Relaxed structures from a DFT study of the threading edge (a-type) dislocation in AlN (P63mc)

They can include metastable forms and reference structures, such as a clean host or a free molecule. Learned potentials proposed many of the starting structures, and made any amorphous part.

A clean dipole's atoms and cell (170 Al and 170 N atoms), relaxed in r2SCAN:
340
Lattice="26.4866 0 0 1.4799 26.9773 0 0 0 4.9783" pbc="T T T"
N 5.853 10.391 1.85
N 19.075 1.496 1.895
N 22.335 1.538 1.896
N 15.823 1.552 1.896
N 12.528 1.705 1.896
N 25.649 1.683 1.896
N 2.501 1.864 1.897
N 9.21 1.879 1.898
N 5.859 2.037 1.902
N 17.476 4.178 1.892
N 20.68 4.163 1.892
N 23.91 4.232 1.894
N 14.259 4.27 1.894
N 0.706 4.389 1.897
N 10.995 4.431 1.897
N 4.062 4.605 1.904
N 7.652 4.625 1.905
N 19.081 6.842 1.888
N 15.957 6.908 1.889
N 22.211 6.863 1.888
N 12.834 7.047 1.891
N 25.352 6.977 1.889
N 2.024 7.196 1.886
N 9.689 7.249 1.886
N 5.053 7.616 1.877
N 6.665 7.629 1.877
N 20.598 9.543 1.881
N 17.573 9.581 1.882
N 23.616 9.623 1.881
N 14.575 9.718 1.884
N 26.583 9.817 1.881
N 11.618 9.907 1.883
N 2.967 10.129 1.867
N 8.742 10.172 1.867
N 19.085 12.256 1.875
N 22.057 12.277 1.875
N 16.134 12.396 1.88
N 24.995 12.466 1.879
N 13.207 12.602 1.884
N 1.405 12.749 1.878
N 10.295 12.818 1.879
N 4.341 12.968 1.872
N 7.353 12.989 1.872
N 20.56 14.921 1.863
N 17.639 15.049 1.874
N 23.476 15.091 1.873
N 14.74 15.295 1.883
N 26.364 15.391 1.881
N 11.81 15.489 1.882
N 2.827 15.596 1.878
N 8.848 15.637 1.879
N 5.836 15.676 1.878
N 19.128 17.65 1.852
N 21.977 17.668 1.851
N 16.309 17.973 1.88
N 24.794 18.031 1.879
N 1.263 18.232 1.88
N 13.37 18.158 1.882
N 4.287 18.34 1.882
N 10.379 18.294 1.882
N 7.339 18.359 1.882
N 18.14 20.622 1.866
N 22.961 20.644 1.865
N 15.132 20.773 1.884
N 25.986 20.816 1.884
N 12.034 20.919 1.887
N 2.623 20.957 1.887
N 5.768 21.023 1.888
N 8.908 21.009 1.888
N 20.555 23.073 1.907
N 17.114 23.3 1.9
N 24.004 23.316 1.899
N 13.813 23.474 1.894
N 27.326 23.494 1.893
N 4.109 23.631 1.893
N 10.563 23.618 1.893
N 7.34 23.675 1.893
N 18.91 25.819 1.9
N 22.202 25.819 1.9
N 15.579 25.987 1.897
N 25.549 25.986 1.897
N 2.393 26.16 1.895
N 12.271 26.161 1.896
N 5.704 26.308 1.897
N 8.974 26.309 1.897
Al 19.411 19.425 2.399
Al 21.694 19.443 2.398
Al 17.443 0.661 2.471
Al 20.708 0.66 2.471
Al 14.144 0.807 2.473
Al 24.022 0.804 2.473
Al 0.867 0.978 2.473
Al 10.834 0.981 2.473
Al 4.21 1.144 2.469
Al 7.507 1.146 2.469
Al 19.075 3.301 2.474
Al 22.307 3.341 2.474
Al 15.851 3.358 2.474
Al 12.594 3.503 2.475
Al 25.582 3.478 2.475
Al 2.421 3.662 2.476
Al 9.289 3.68 2.476
Al 5.859 3.879 2.469
Al 17.504 5.977 2.478
Al 20.652 5.961 2.477
Al 23.812 6.029 2.478
Al 14.36 6.071 2.478
Al 0.503 6.182 2.477
Al 11.204 6.228 2.477
Al 3.706 6.379 2.485
Al 8.015 6.402 2.486
Al 19.078 8.636 2.481
Al 16.034 8.706 2.482
Al 22.133 8.656 2.481
Al 13.028 8.848 2.482
Al 25.165 8.77 2.483
Al 1.655 8.98 2.484
Al 10.066 9.04 2.483
Al 4.507 9.34 2.488
Al 7.213 9.357 2.488
Al 20.579 11.327 2.481
Al 17.576 11.369 2.481
Al 23.578 11.41 2.481
Al 14.612 11.518 2.481
Al 26.528 11.615 2.48
Al 11.68 11.715 2.48
Al 2.939 11.908 2.482
Al 8.771 11.951 2.482
Al 5.853 12.107 2.484
Al 19.072 14.028 2.48
Al 22.06 14.049 2.48
Al 16.127 14.186 2.48
Al 25 14.253 2.48
Al 13.215 14.407 2.479
Al 1.411 14.537 2.481
Al 10.288 14.607 2.48
Al 4.35 14.73 2.483
Al 7.335 14.751 2.483
Al 20.559 16.672 2.475
Al 17.646 16.822 2.48
Al 23.471 16.864 2.48
Al 14.781 17.099 2.478
Al 26.332 17.184 2.479
Al 11.836 17.284 2.478
Al 2.802 17.376 2.48
Al 8.844 17.418 2.479
Al 5.819 17.453 2.48
Al 16.579 19.76 2.468
Al 24.532 19.81 2.469
Al 13.538 19.948 2.471
Al 1.102 20.013 2.472
Al 4.215 20.124 2.474
Al 7.335 20.145 2.475
Al 10.447 20.082 2.474
Al 18.727 22.341 2.466
Al 22.387 22.361 2.465
Al 15.402 22.554 2.465
Al 25.725 22.592 2.465
Al 2.511 22.743 2.47
Al 12.15 22.709 2.47
Al 5.736 22.814 2.472
Al 8.938 22.8 2.472
Al 20.555 24.93 2.465
Al 17.202 25.091 2.47
Al 23.917 25.103 2.47
Al 13.885 25.265 2.471
Al 27.254 25.282 2.471
Al 4.077 25.428 2.471
Al 10.594 25.417 2.471
Al 7.339 25.475 2.471
N 4.437 9.323 4.34
N 7.286 9.34 4.341
N 20.561 16.599 4.339
N 17.44 0.682 4.386
N 20.711 0.682 4.386
N 14.144 0.83 4.385
N 24.022 0.831 4.385
N 0.865 1.005 4.386
N 10.835 1.004 4.386
N 4.213 1.172 4.389
N 7.505 1.171 4.389
N 19.074 3.315 4.382
N 15.851 3.372 4.382
N 22.305 3.359 4.382
N 12.601 3.517 4.383
N 25.575 3.497 4.383
N 2.41 3.674 4.388
N 9.3 3.69 4.389
N 5.859 3.917 4.396
N 17.507 5.981 4.377
N 20.647 5.967 4.377
N 23.791 6.034 4.376
N 14.38 6.071 4.376
N 0.429 6.175 4.373
N 11.282 6.218 4.374
N 3.454 6.346 4.354
N 8.274 6.368 4.355
N 19.075 8.631 4.372
N 16.036 8.696 4.372
N 22.128 8.651 4.371
N 13.044 8.832 4.371
N 25.152 8.759 4.369
N 1.62 8.96 4.368
N 10.105 9.017 4.369
N 20.579 11.315 4.367
N 17.566 11.353 4.368
N 23.587 11.394 4.368
N 14.604 11.502 4.371
N 26.537 11.599 4.37
N 11.674 11.695 4.373
N 2.938 11.899 4.362
N 8.775 11.942 4.363
N 5.854 12.069 4.352
N 19.061 14.002 4.361
N 22.073 14.022 4.361
N 16.12 14.173 4.368
N 25.01 14.242 4.368
N 13.207 14.388 4.373
N 1.42 14.525 4.368
N 10.28 14.594 4.369
N 4.357 14.714 4.364
N 7.329 14.735 4.364
N 17.672 16.818 4.356
N 23.447 16.862 4.356
N 14.797 17.083 4.372
N 26.318 17.174 4.37
N 11.839 17.272 4.373
N 2.799 17.368 4.37
N 5.816 17.447 4.371
N 8.841 17.41 4.371
N 19.749 19.361 4.367
N 21.361 19.374 4.366
N 16.725 19.741 4.375
N 24.39 19.795 4.375
N 13.58 19.944 4.38
N 27.549 20.013 4.378
N 4.203 20.128 4.378
N 7.334 20.148 4.377
N 10.457 20.082 4.378
N 18.763 22.365 4.394
N 22.352 22.386 4.393
N 15.419 22.559 4.387
N 25.709 22.601 4.386
N 12.155 22.72 4.384
N 2.505 22.759 4.383
N 5.734 22.827 4.381
N 8.939 22.812 4.382
N 20.555 24.954 4.391
N 17.205 25.111 4.387
N 23.914 25.127 4.387
N 13.886 25.286 4.385
N 27.252 25.307 4.385
N 10.591 25.438 4.385
N 4.079 25.453 4.385
N 7.339 25.494 4.384
Al 4.72 7.548 4.887
Al 7.004 7.565 4.889
Al 19.075 1.515 4.96
Al 15.82 1.573 4.96
Al 22.337 1.562 4.96
Al 12.53 1.725 4.96
Al 25.647 1.708 4.96
Al 2.498 1.887 4.959
Al 9.213 1.9 4.959
Al 5.86 2.061 4.954
Al 17.476 4.19 4.961
Al 20.678 4.177 4.961
Al 23.903 4.247 4.959
Al 14.265 4.281 4.959
Al 0.689 4.399 4.954
Al 11.012 4.437 4.954
Al 4.027 4.629 4.955
Al 7.687 4.649 4.955
Al 19.079 6.846 4.964
Al 15.967 6.908 4.963
Al 22.2 6.867 4.963
Al 12.876 7.042 4.96
Al 25.312 6.977 4.961
Al 1.882 7.181 4.958
Al 9.835 7.231 4.957
Al 20.595 9.537 4.969
Al 17.57 9.572 4.968
Al 23.612 9.615 4.969
Al 14.578 9.706 4.967
Al 26.569 9.806 4.969
Al 11.633 9.892 4.968
Al 2.944 10.127 4.969
Al 8.768 10.168 4.969
Al 5.855 10.319 4.964
Al 19.079 12.239 4.972
Al 22.064 12.26 4.972
Al 16.127 12.383 4.969
Al 25.003 12.454 4.97
Al 13.199 12.583 4.969
Al 1.414 12.737 4.969
Al 10.287 12.805 4.969
Al 4.354 12.942 4.969
Al 7.343 12.962 4.969
Al 20.561 14.884 4.974
Al 17.643 15.039 4.971
Al 23.475 15.083 4.972
Al 14.734 15.275 4.969
Al 26.372 15.375 4.969
Al 11.802 15.472 4.97
Al 2.836 15.58 4.97
Al 8.839 15.622 4.97
Al 5.835 15.663 4.97
Al 19.201 17.633 4.977
Al 21.907 17.651 4.978
Al 16.348 17.95 4.972
Al 24.759 18.011 4.973
Al 13.386 18.143 4.971
Al 1.249 18.22 4.972
Al 4.281 18.334 4.97
Al 10.38 18.285 4.971
Al 7.337 18.354 4.97
Al 18.4 20.588 4.975
Al 22.708 20.611 4.974
Al 15.21 20.762 4.966
Al 25.911 20.809 4.966
Al 12.055 20.919 4.967
Al 2.603 20.962 4.967
Al 5.762 21.03 4.967
Al 8.911 21.013 4.967
Al 20.555 23.111 4.958
Al 17.126 23.31 4.965
Al 23.994 23.329 4.965
Al 13.82 23.487 4.964
Al 27.319 23.512 4.964
Al 4.108 23.649 4.963
Al 10.564 23.633 4.964
Al 7.339 23.69 4.963
Al 18.907 25.845 4.958
Al 22.204 25.846 4.958
Al 15.58 26.009 4.962
Al 25.547 26.013 4.962
Al 2.392 26.187 4.962
Al 12.27 26.183 4.962
Al 5.706 26.331 4.96
Al 8.972 26.329 4.96

A clean dipole's atoms and cell (170 Al and 170 N atoms), relaxed in r2SCAN:
340
Lattice="26.4386 0 -0.0002 1.6211 26.9622 -0.0001 0 0 4.9783" pbc="T T T"
Al 20.937 19.043 0
Al 23.448 19.022 0.003
Al 20.379 21.89 0.013
Al 23.945 21.864 0.008
N 8.98 9.06 1.821
N 22.189 16.232 1.841
N 18.921 0.207 1.898
N 22.189 0.18 1.898
N 15.625 0.343 1.899
N 25.481 0.264 1.898
N 2.369 0.422 1.897
N 12.301 0.538 1.9
N 5.697 0.588 1.899
N 8.998 0.648 1.9
N 20.57 2.833 1.894
N 23.81 2.846 1.894
N 0.642 2.941 1.896
N 17.325 2.905 1.896
N 3.959 3.103 1.898
N 14.036 3.059 1.899
N 7.325 3.301 1.901
N 10.682 3.278 1.901
N 19.008 5.522 1.892
N 22.19 5.488 1.891
N 25.382 5.533 1.892
N 15.804 5.635 1.897
N 2.169 5.656 1.897
N 12.529 5.841 1.905
N 5.465 5.871 1.906
N 8.985 6.245 1.931
N 20.659 8.191 1.882
N 23.726 8.192 1.882
N 17.613 8.284 1.883
N 26.778 8.29 1.883
N 3.334 8.478 1.88
N 14.625 8.463 1.881
N 11.75 8.736 1.858
N 6.204 8.764 1.856
N 22.191 10.885 1.874
N 19.209 10.954 1.875
N 25.176 10.953 1.875
N 1.68 11.143 1.877
N 16.269 11.141 1.878
N 4.584 11.389 1.871
N 13.367 11.375 1.873
N 7.483 11.628 1.858
N 10.477 11.621 1.858
N 20.716 13.608 1.864
N 23.665 13.603 1.864
N 17.806 13.817 1.875
N 26.577 13.808 1.874
N 3.049 14.045 1.876
N 14.897 14.044 1.877
N 5.981 14.248 1.871
N 11.972 14.245 1.871
N 8.978 14.316 1.869
N 19.331 16.473 1.867
N 25.049 16.455 1.865
N 1.508 16.707 1.877
N 16.433 16.718 1.878
N 4.457 16.894 1.877
N 13.489 16.898 1.878
N 7.463 16.99 1.877
N 10.488 16.992 1.877
N 20.905 19.132 1.855
N 23.478 19.117 1.855
N 18.075 19.375 1.876
N 26.297 19.353 1.874
N 2.834 19.524 1.88
N 15.103 19.542 1.881
N 5.889 19.635 1.882
N 12.057 19.646 1.883
N 8.975 19.678 1.883
N 23.933 21.835 1.905
N 20.4 21.856 1.905
N 27.318 22.048 1.897
N 17.034 22.088 1.898
N 4.153 22.21 1.892
N 13.783 22.246 1.893
N 7.375 22.305 1.891
N 10.576 22.319 1.891
N 22.17 24.473 1.902
N 25.495 24.542 1.901
N 18.846 24.588 1.902
N 2.398 24.717 1.897
N 15.517 24.789 1.898
N 5.706 24.874 1.895
N 12.235 24.927 1.896
N 8.977 24.956 1.895
Al 22.189 20.66 2.373
Al 25.719 21.084 2.45
Al 18.935 2.015 2.474
Al 22.19 1.986 2.474
Al 15.654 2.148 2.475
Al 25.461 2.064 2.475
Al 2.33 2.217 2.476
Al 12.329 2.348 2.475
Al 5.669 2.393 2.475
Al 8.999 2.466 2.475
Al 20.591 4.631 2.476
Al 23.794 4.643 2.476
Al 0.581 4.735 2.478
Al 17.382 4.703 2.477
Al 3.855 4.893 2.48
Al 14.131 4.856 2.479
Al 7.224 5.098 2.497
Al 10.79 5.071 2.502
Al 19.105 7.319 2.48
Al 22.192 7.283 2.479
Al 25.284 7.328 2.48
Al 1.909 7.448 2.482
Al 16.05 7.43 2.482
Al 4.902 7.637 2.484
Al 13.061 7.613 2.484
Al 7.717 7.942 2.493
Al 10.228 7.917 2.489
Al 20.681 9.98 2.478
Al 23.702 9.981 2.478
Al 17.684 10.08 2.479
Al 26.704 10.084 2.479
Al 3.215 10.277 2.478
Al 14.738 10.265 2.477
Al 6.113 10.539 2.474
Al 11.839 10.517 2.473
Al 8.978 10.761 2.472
Al 19.208 12.737 2.476
Al 22.189 12.662 2.474
Al 25.173 12.734 2.476
Al 1.664 12.94 2.476
Al 16.284 12.94 2.476
Al 4.575 13.177 2.475
Al 13.374 13.167 2.475
Al 7.495 13.379 2.477
Al 10.459 13.374 2.477
Al 20.702 15.371 2.472
Al 23.673 15.364 2.472
Al 17.811 15.61 2.474
Al 26.57 15.598 2.474
Al 3.038 15.839 2.476
Al 14.907 15.84 2.476
Al 5.984 16.024 2.477
Al 11.965 16.021 2.477
Al 8.976 16.088 2.477
Al 22.187 17.961 2.453
Al 24.958 18.236 2.467
Al 19.419 18.26 2.467
Al 1.4 18.5 2.475
Al 16.536 18.515 2.476
Al 4.392 18.679 2.476
Al 13.551 18.685 2.476
Al 7.442 18.772 2.475
Al 10.508 18.774 2.476
Al 18.628 21.113 2.451
Al 2.572 21.295 2.467
Al 15.355 21.318 2.468
Al 5.79 21.418 2.471
Al 12.156 21.43 2.472
Al 8.977 21.463 2.473
Al 23.844 23.636 2.464
Al 20.489 23.656 2.464
Al 27.21 23.833 2.47
Al 17.134 23.878 2.47
Al 4.088 23.996 2.472
Al 13.844 24.037 2.472
Al 7.357 24.095 2.473
Al 10.598 24.11 2.473
Al 22.171 26.293 2.471
Al 25.469 26.35 2.472
Al 18.872 26.399 2.471
Al 2.359 26.51 2.473
Al 15.549 26.591 2.473
Al 5.683 26.67 2.473
Al 12.25 26.731 2.473
Al 8.978 26.757 2.473
N 7.687 7.846 4.344
N 10.261 7.83 4.344
N 8.977 10.73 4.33
N 20.69 15.341 4.347
N 23.684 15.335 4.347
N 22.186 17.902 4.311
N 19.415 18.225 4.347
N 24.962 18.2 4.345
N 18.934 2.034 4.385
N 22.191 2.006 4.385
N 25.463 2.089 4.384
N 2.332 2.246 4.386
N 15.651 2.172 4.387
N 5.673 2.421 4.391
N 12.323 2.373 4.391
N 8.999 2.489 4.391
N 20.592 4.643 4.38
N 17.386 4.716 4.382
N 23.794 4.657 4.38
N 0.577 4.752 4.382
N 3.85 4.915 4.387
N 14.135 4.873 4.387
N 7.236 5.128 4.394
N 10.769 5.106 4.393
N 19.11 7.316 4.372
N 22.192 7.284 4.372
N 25.279 7.327 4.371
N 1.895 7.439 4.37
N 16.064 7.419 4.37
N 4.87 7.611 4.364
N 13.092 7.586 4.364
N 20.679 9.97 4.366
N 23.704 9.972 4.366
N 17.678 10.063 4.367
N 26.71 10.069 4.366
N 14.733 10.243 4.367
N 3.22 10.256 4.366
N 6.117 10.509 4.355
N 11.835 10.488 4.356
N 22.189 12.646 4.358
N 19.195 12.716 4.361
N 25.186 12.714 4.36
N 1.679 12.918 4.365
N 16.269 12.917 4.366
N 13.36 13.144 4.364
N 4.589 13.155 4.363
N 7.502 13.36 4.353
N 10.451 13.353 4.354
N 17.799 15.586 4.362
N 26.582 15.575 4.361
N 3.048 15.82 4.366
N 14.897 15.82 4.367
N 5.991 16.01 4.364
N 11.958 16.007 4.364
N 8.976 16.077 4.363
N 1.394 18.485 4.369
N 16.542 18.498 4.37
N 4.389 18.673 4.372
N 13.554 18.677 4.372
N 7.442 18.77 4.372
N 10.508 18.771 4.372
N 22.184 20.717 4.42
N 18.639 21.12 4.394
N 25.704 21.092 4.394
N 2.561 21.307 4.386
N 15.365 21.326 4.386
N 5.786 21.43 4.381
N 12.161 21.439 4.381
N 8.978 21.474 4.38
N 20.487 23.683 4.39
N 23.844 23.661 4.39
N 17.133 23.902 4.388
N 27.209 23.86 4.387
N 4.088 24.022 4.385
N 7.359 24.116 4.384
N 10.598 24.129 4.383
N 13.843 24.057 4.385
N 22.17 26.314 4.389
N 18.868 26.423 4.389
N 25.471 26.375 4.388
N 2.361 26.541 4.386
N 15.544 26.618 4.388
N 5.687 26.699 4.387
N 8.98 26.782 4.387
N 12.248 26.754 4.387
Al 12.54 5.847 4.94
Al 5.45 5.879 4.939
Al 8.978 6.301 4.862
Al 8.979 9.001 4.942
Al 18.918 0.231 4.962
Al 22.19 0.205 4.962
Al 25.485 0.293 4.962
Al 15.62 0.37 4.962
Al 2.371 0.453 4.963
Al 5.699 0.613 4.961
Al 12.297 0.562 4.961
Al 8.998 0.669 4.96
Al 17.325 2.925 4.961
Al 20.571 2.852 4.962
Al 23.811 2.867 4.962
Al 0.642 2.966 4.961
Al 3.958 3.13 4.959
Al 14.034 3.083 4.959
Al 7.324 3.327 4.953
Al 10.68 3.305 4.953
Al 19.012 5.532 4.961
Al 22.191 5.499 4.962
Al 25.378 5.545 4.96
Al 15.814 5.643 4.957
Al 2.158 5.668 4.956
Al 20.66 8.188 4.965
Al 23.725 8.19 4.964
Al 17.616 8.277 4.965
Al 26.775 8.284 4.965
Al 14.631 8.447 4.965
Al 3.328 8.463 4.965
Al 6.208 8.727 4.956
Al 11.747 8.7 4.956
Al 19.202 10.94 4.966
Al 22.191 10.875 4.966
Al 25.183 10.939 4.966
Al 1.69 11.125 4.965
Al 16.26 11.121 4.965
Al 4.596 11.365 4.963
Al 13.355 11.351 4.963
Al 7.493 11.599 4.961
Al 10.465 11.591 4.961
Al 20.708 13.588 4.966
Al 23.672 13.583 4.966
Al 17.793 13.794 4.964
Al 26.591 13.787 4.964
Al 3.064 14.023 4.965
Al 14.882 14.021 4.965
Al 5.993 14.229 4.965
Al 11.958 14.224 4.965
Al 8.978 14.3 4.964
Al 22.189 16.202 4.961
Al 19.327 16.443 4.962
Al 25.053 16.425 4.963
Al 1.513 16.686 4.967
Al 16.428 16.696 4.967
Al 4.463 16.879 4.968
Al 13.483 16.882 4.968
Al 7.465 16.981 4.967
Al 10.486 16.982 4.967
Al 18.106 19.348 4.973
Al 26.265 19.327 4.973
Al 2.819 19.515 4.971
Al 15.117 19.531 4.971
Al 5.884 19.635 4.969
Al 12.062 19.643 4.969
Al 8.975 19.679 4.968
Al 17.037 22.106 4.969
Al 27.313 22.07 4.969
Al 4.149 22.228 4.967
Al 7.374 22.319 4.966
Al 10.578 22.331 4.965
Al 13.786 22.258 4.966
Al 22.169 24.496 4.964
Al 18.84 24.614 4.965
Al 25.499 24.57 4.964
Al 2.4 24.746 4.965
Al 15.514 24.813 4.964
Al 5.708 24.899 4.964
Al 12.234 24.947 4.963
Al 8.978 24.976 4.963
